Relaxed point defects in BaHf2O20Ti6Na6 (R-3)

Each is one defect in a periodic cell, named by the atoms that it adds and removes. Nearby atoms may have rearranged, and its site needn't be the most stable one. Unless it was free, the lattice is the bulk crystal's, which may come from another functional.

One O vacancy (Ba4Hf8Na24O79Ti24, net moment 2 μB), relaxed in r2SCAN+U:
139
Lattice="-8.0871 -4.6691 7.7423 0 9.3382 7.7423 -16.1743 9.3382 7.7423" pbc="T T T"
O -1.724 0.506 2.106
O -4.015 2.316 2.125
Na -3.569 0.486 4.408
Na -5.888 2.856 4.413
Na -2.694 3.677 4.376
O -5.652 -1.567 5.319
O -7.974 2.868 5.309
O -9.718 5.418 5.317
O -1.61 5.422 5.315
O -6.634 5.695 5.313
O -4.463 4.133 5.633
O -5.366 1.1 5.653
Hf -8.097 4.655 6.245
Ti -5.135 5.508 6.436
Ti -10.275 6.822 6.446
Ti -2.189 6.813 6.444
Ti -6.219 -0.171 6.451
Ti -8.878 1.665 6.454
Ba -4.045 2.36 7.738
O -9.038 3.321 7.662
O -6.465 4.515 7.652
O -8.776 6.136 7.659
Ba -16.163 9.307 7.748
O -7.386 -1.481 7.833
O -9.694 0.154 7.846
O -7.139 1.335 7.832
Ba -12.081 2.332 7.846
O -11.443 5.506 7.837
O -3.35 5.518 7.824
O -13.743 7.131 7.832
O -5.662 7.144 7.827
O -11.177 8.323 7.82
O -3.099 8.338 7.824
Ti -7.311 2.972 9.041
Ti -6.994 6.18 9.036
Ti -11.343 9.986 9.031
Ti -11.043 -0.823 9.051
Ti -9.92 4.854 9.052
Ti -15.087 6.162 9.054
Ti -3.248 9.975 9.052
Hf -12.122 7.001 9.239
Hf -4.031 6.998 9.238
Hf -8.075 -0.007 9.259
O -13.865 2.865 9.848
O -5.782 2.879 9.84
O -16.166 4.659 9.841
O -8.08 4.669 9.837
O -15.77 7.548 9.828
O -7.666 7.567 9.819
O -9.817 9.866 9.835
O -12.116 11.668 9.843
O -11.679 0.544 9.905
O -10.786 3.581 9.854
O -14.827 10.584 9.852
O -6.719 10.585 9.854
O -9.525 -1.05 10.173
O -8.221 1.781 10.185
O -13.593 5.992 10.191
O -5.507 5.982 10.173
O -10.497 6.244 10.176
O -12.27 8.791 10.155
O -4.179 8.781 10.173
Na -14.351 8.785 11.027
Na -13.487 1.007 11.1
Na -10.274 1.838 11.114
Na -12.588 4.183 11.094
Na -17.528 7.995 11.095
Na -9.421 8.011 11.075
Na -6.238 8.801 11.08
Na -16.638 11.155 11.104
Na -8.536 11.182 11.066
Na -15.691 2.852 12.135
Na -13.97 12.17 12.139
Na -7.612 2.801 12.161
Na -17.975 5.206 12.157
Na -9.903 5.21 12.163
Na -6.675 5.971 12.156
Na -14.681 6.079 12.222
Na -11.663 9.723 12.151
Na -10.76 12.966 12.167
O -18.749 8.005 13.048
O -13.553 7.963 12.997
O -20.063 5.203 13.055
O -11.98 5.25 13.054
O -10.572 8 13.06
O -16.003 12.21 13.066
O -14.678 14.999 13.059
O -16.259 9.372 13.346
O -12.129 2.346 13.387
O -17.5 3.418 13.386
O -9.427 3.417 13.378
O -14.414 4.152 13.4
O -8.436 6.416 13.407
O -16.532 6.48 13.367
O -8.067 9.334 13.401
O -10.43 11.087 13.417
O -18.498 11.177 13.393
O -12.554 13.364 13.44
Hf -20.209 6.992 13.99
Hf -12.061 7.042 14.01
Hf -16.168 13.994 13.992
Ti -20.975 4.005 14.187
Ti -12.876 4.049 14.186
Ti -17.236 7.849 14.168
Ti -9.095 7.794 14.212
Ti -16.966 11.013 14.174
Ti -13.194 14.792 14.199
Ti -14.373 9.121 14.271
O -21.152 5.657 15.402
O -13.057 5.699 15.4
O -18.587 6.847 15.398
O -10.445 6.829 15.411
O -20.885 8.48 15.404
O -17.106 12.682 15.409
O -14.545 13.852 15.416
O -16.85 15.489 15.396
Ba -16.16 4.687 15.478
O -12.696 8.483 15.453
O -15.492 7.848 15.583
O -17.788 9.49 15.571
O -15.207 10.676 15.553
Ti -22.051 7.177 16.786
Ti -13.938 7.177 16.796
Ti -19.135 8.517 16.78
Ti -15.394 12.314 16.777
Ti -18.012 14.174 16.78
Hf -16.165 9.334 16.989
O -19.803 9.895 17.578
O -18.873 12.904 17.577
O -17.637 8.321 17.918
O -22.613 8.573 17.917
O -14.531 8.582 17.91
O -16.312 11.121 17.909
O -18.592 15.566 17.915
Na -21.578 10.36 18.818
Na -18.372 11.139 18.823
Na -20.656 13.522 18.815
O -20.212 11.641 21.135
O -22.506 13.446 21.136
